Relaxed surfaces of IrPd3Sb4 (P-3m1)

Miller indices refer to the conventional cell with roughly a = 4.1 Å, c = 11.3 Å. A slab's termination, or an adsorbate's site, needn't be the most stable one. Unless it was free, the lattice is the bulk crystal's, which may come from another functional.

A (10-10) slab (2 Ir, 6 Pd and 8 Sb atoms), relaxed in RPBE:
16
Lattice="4.1656 0 0 0 11.3677 0 0 0 20.3325" pbc="T T F"
Sb 0 4.271 7.305
Sb 0 10.143 7.319
Pd 2.083 8.531 8.427
Pd 2.083 2.82 8.487
Pd 2.083 5.617 8.496
Ir 2.083 11.287 8.585
Sb 0 1.408 9.45
Sb 0 7.103 9.394
Sb 2.083 4.265 10.939
Sb 2.083 9.96 10.883
Ir 0 0.081 11.747
Pd 0 5.75 11.837
Pd 0 8.548 11.845
Pd 0 2.836 11.905
Sb 2.083 1.225 13.013
Sb 2.083 7.097 13.028

A (10-10) slab with H added as an adsorbate (1 H, 4 Ir, 12 Pd and 16 Sb atoms), relaxed in RPBE with the first 16 atoms held:
33
Lattice="8.3311 0 0 0 11.3677 0 0 0 20.3325" pbc="T T F"
Sb 0 4.271 6.055
Sb 4.166 4.271 6.055
Sb 0 10.143 6.069
Sb 4.166 10.143 6.069
Pd 2.083 2.82 7.237
Pd 6.248 2.82 7.237
Pd 2.083 5.617 7.246
Pd 6.248 5.617 7.246
Pd 2.083 8.531 7.177
Pd 6.248 8.531 7.177
Ir 2.083 11.287 7.335
Ir 6.248 11.287 7.335
Sb 0 7.103 8.144
Sb 4.166 7.103 8.144
Sb 0 1.408 8.2
Sb 4.166 1.408 8.2
Sb 2.09 9.987 9.618
Sb 6.241 9.987 9.618
Sb 2.069 4.244 9.695
Sb 6.262 4.244 9.695
Ir 4.166 0.085 10.51
Pd 0 2.78 10.639
Pd 0 5.737 10.596
Pd 4.166 5.727 10.552
Pd 0 8.536 10.63
Pd 4.166 8.543 10.599
Ir 0 0.025 10.678
Pd 4.166 2.834 10.654
Sb 2.123 1.242 11.831
Sb 6.208 1.242 11.831
Sb 2.111 7.057 11.776
Sb 6.22 7.057 11.776
H 0 10.18 11.819

A (10-10) slab with H added as an adsorbate (1 H, 4 Ir, 12 Pd and 16 Sb atoms), relaxed in RPBE with the first 16 atoms held:
33
Lattice="8.3311 0 0 0 11.3677 0 0 0 20.3325" pbc="T T F"
Sb 0 4.271 6.055
Sb 4.166 4.271 6.055
Sb 0 10.143 6.069
Sb 4.166 10.143 6.069
Pd 2.083 2.82 7.237
Pd 6.248 2.82 7.237
Pd 2.083 5.617 7.246
Pd 6.248 5.617 7.246
Pd 2.083 8.531 7.177
Pd 6.248 8.531 7.177
Ir 2.083 11.287 7.335
Ir 6.248 11.287 7.335
Sb 0 7.103 8.144
Sb 4.166 7.103 8.144
Sb 0 1.408 8.2
Sb 4.166 1.408 8.2
Sb 2.069 9.975 9.634
Sb 6.262 9.975 9.634
Sb 2.103 4.27 9.672
Sb 6.228 4.27 9.672
Ir 0 0.114 10.503
Ir 4.166 0.088 10.497
Pd 4.166 5.774 10.599
Pd 0 8.518 10.588
Pd 4.166 8.574 10.587
Pd 4.166 2.839 10.672
Pd 0 5.709 10.733
Pd 0 2.876 10.816
Sb 2.094 1.212 11.802
Sb 6.237 1.212 11.802
H 0 4.341 11.813
Sb 2.111 7.138 11.815
Sb 6.22 7.138 11.815

A (10-10) slab with S added as an adsorbate (4 Ir, 12 Pd, 1 S and 16 Sb atoms), relaxed in RPBE with the first 16 atoms held:
33
Lattice="8.3311 0 0 0 11.3677 0 0 0 20.3325" pbc="T T F"
Sb 0 4.271 6.055
Sb 4.166 4.271 6.055
Sb 0 10.143 6.069
Sb 4.166 10.143 6.069
Pd 2.083 2.82 7.237
Pd 6.248 2.82 7.237
Pd 2.083 5.617 7.246
Pd 6.248 5.617 7.246
Pd 2.083 8.531 7.177
Pd 6.248 8.531 7.177
Ir 2.083 11.287 7.335
Ir 6.248 11.287 7.335
Sb 0 7.103 8.144
Sb 4.166 7.103 8.144
Sb 0 1.408 8.2
Sb 4.166 1.408 8.2
Sb 2.08 10.048 9.638
Sb 2.056 4.159 9.681
Sb 6.308 4.293 9.712
Sb 6.276 10.113 9.669
Ir 4.165 0.124 10.536
Pd 4.087 5.741 10.493
Pd 8.2 8.384 10.488
Pd 8.322 2.653 10.596
Pd 4.229 2.875 10.64
Pd 0.084 5.64 10.735
Pd 4.177 8.539 10.655
Ir 0.106 11.207 11.166
Sb 6.167 6.935 11.764
Sb 6.238 1.242 11.891
Sb 2.175 1.348 11.911
Sb 2.043 7.283 11.888
S 0.342 9.476 12.611

A (10-10) slab with S added as an adsorbate (4 Ir, 12 Pd, 1 S and 16 Sb atoms), relaxed in RPBE with the first 16 atoms held:
33
Lattice="8.3311 0 0 0 11.3677 0 0 0 20.3325" pbc="T T F"
Sb 0 4.271 6.055
Sb 4.166 4.271 6.055
Sb 0 10.143 6.069
Sb 4.166 10.143 6.069
Pd 2.083 2.82 7.237
Pd 6.248 2.82 7.237
Pd 2.083 5.617 7.246
Pd 6.248 5.617 7.246
Pd 2.083 8.531 7.177
Pd 6.248 8.531 7.177
Ir 2.083 11.287 7.335
Ir 6.248 11.287 7.335
Sb 0 7.103 8.144
Sb 4.166 7.103 8.144
Sb 0 1.408 8.2
Sb 4.166 1.408 8.2
Sb 2.079 4.261 9.639
Sb 6.339 10.005 9.645
Sb 6.207 4.196 9.681
Sb 2.094 10.008 9.653
Ir 4.227 0.083 10.49
Ir 0.029 0.182 10.525
Pd 8.207 5.797 10.473
Pd 4.25 8.587 10.46
Pd 4.117 5.782 10.632
Pd 4.123 2.827 10.671
Pd 0.059 8.584 10.676
Pd 0.122 2.948 11.053
Sb 6.2 7.199 11.734
Sb 2.144 1.182 11.841
Sb 6.262 1.267 11.814
Sb 1.958 6.793 12.015
S 0.481 4.804 12.662

A (10-10) slab with S added as an adsorbate (4 Ir, 12 Pd, 1 S and 16 Sb atoms), relaxed in RPBE with the first 16 atoms held:
33
Lattice="8.3311 0 0 0 11.3677 0 0 0 20.3325" pbc="T T F"
Sb 0 4.271 6.055
Sb 4.166 4.271 6.055
Sb 0 10.143 6.069
Sb 4.166 10.143 6.069
Pd 2.083 2.82 7.237
Pd 6.248 2.82 7.237
Pd 2.083 5.617 7.246
Pd 6.248 5.617 7.246
Pd 2.083 8.531 7.177
Pd 6.248 8.531 7.177
Ir 2.083 11.287 7.335
Ir 6.248 11.287 7.335
Sb 0 7.103 8.144
Sb 4.166 7.103 8.144
Sb 0 1.408 8.2
Sb 4.166 1.408 8.2
Sb 6.216 9.938 9.624
Sb 2.099 9.982 9.58
Sb 6.314 4.246 9.698
Sb 2.076 4.277 9.696
Ir 4.15 0.08 10.524
Pd 4.212 5.724 10.534
Ir 8.206 0.081 10.589
Pd 4.181 2.848 10.576
Pd 0.015 5.766 10.582
Pd 4.157 8.509 10.627
Pd 0.051 2.812 10.678
Pd 0.104 8.569 10.77
Sb 6.149 1.346 11.783
Sb 2.142 7.009 11.844
Sb 6.254 7.074 11.799
Sb 2.094 0.979 11.987
S 0.48 10.244 12.545

A (10-10) slab with S added as an adsorbate (4 Ir, 12 Pd, 1 S and 16 Sb atoms), relaxed in RPBE with the first 16 atoms held:
33
Lattice="8.3311 0 0 0 11.3677 0 0 0 20.3325" pbc="T T F"
Sb 0 4.271 6.055
Sb 4.166 4.271 6.055
Sb 0 10.143 6.069
Sb 4.166 10.143 6.069
Pd 2.083 2.82 7.237
Pd 6.248 2.82 7.237
Pd 2.083 5.617 7.246
Pd 6.248 5.617 7.246
Pd 2.083 8.531 7.177
Pd 6.248 8.531 7.177
Ir 2.083 11.287 7.335
Ir 6.248 11.287 7.335
Sb 0 7.103 8.144
Sb 4.166 7.103 8.144
Sb 0 1.408 8.2
Sb 4.166 1.408 8.2
Sb 2.042 4.236 9.691
Sb 6.289 4.236 9.691
Sb 2.062 10.08 9.656
Sb 6.269 10.08 9.656
Ir 4.166 0.122 10.536
Pd 4.166 5.746 10.508
Pd 0 8.388 10.481
Pd 0 2.67 10.589
Pd 4.166 2.878 10.628
Pd 0 5.631 10.736
Pd 4.166 8.549 10.653
Ir 0 11.228 11.177
Sb 2.111 7.085 11.806
Sb 6.221 7.085 11.806
Sb 2.139 1.307 11.894
Sb 6.192 1.307 11.894
S 0 9.507 12.623

A (10-10) slab (4 Ir, 12 Pd and 16 Sb atoms), relaxed in RPBE with the first 16 atoms held:
32
Lattice="8.3311 0 0 0 11.3677 0 0 0 20.3325" pbc="T T F"
Sb 0 4.271 6.055
Sb 4.166 4.271 6.055
Sb 0 10.143 6.069
Sb 4.166 10.143 6.069
Pd 2.083 2.82 7.237
Pd 6.248 2.82 7.237
Pd 2.083 5.617 7.246
Pd 6.248 5.617 7.246
Pd 2.083 8.531 7.177
Pd 6.248 8.531 7.177
Ir 2.083 11.287 7.335
Ir 6.248 11.287 7.335
Sb 0 7.103 8.144
Sb 4.166 7.103 8.144
Sb 0 1.408 8.2
Sb 4.166 1.408 8.2
Sb 2.082 9.952 9.63
Sb 6.248 9.953 9.629
Sb 2.082 4.26 9.693
Sb 6.248 4.262 9.693
Ir 0 0.075 10.494
Ir 4.165 0.075 10.494
Pd 0 5.743 10.582
Pd 4.164 5.743 10.582
Pd 4.165 8.545 10.6
Pd 8.33 8.545 10.6
Pd 4.166 2.83 10.656
Pd 8.33 2.83 10.656
Sb 2.082 1.216 11.766
Sb 6.248 1.215 11.766
Sb 2.082 7.08 11.781
Sb 6.248 7.078 11.781
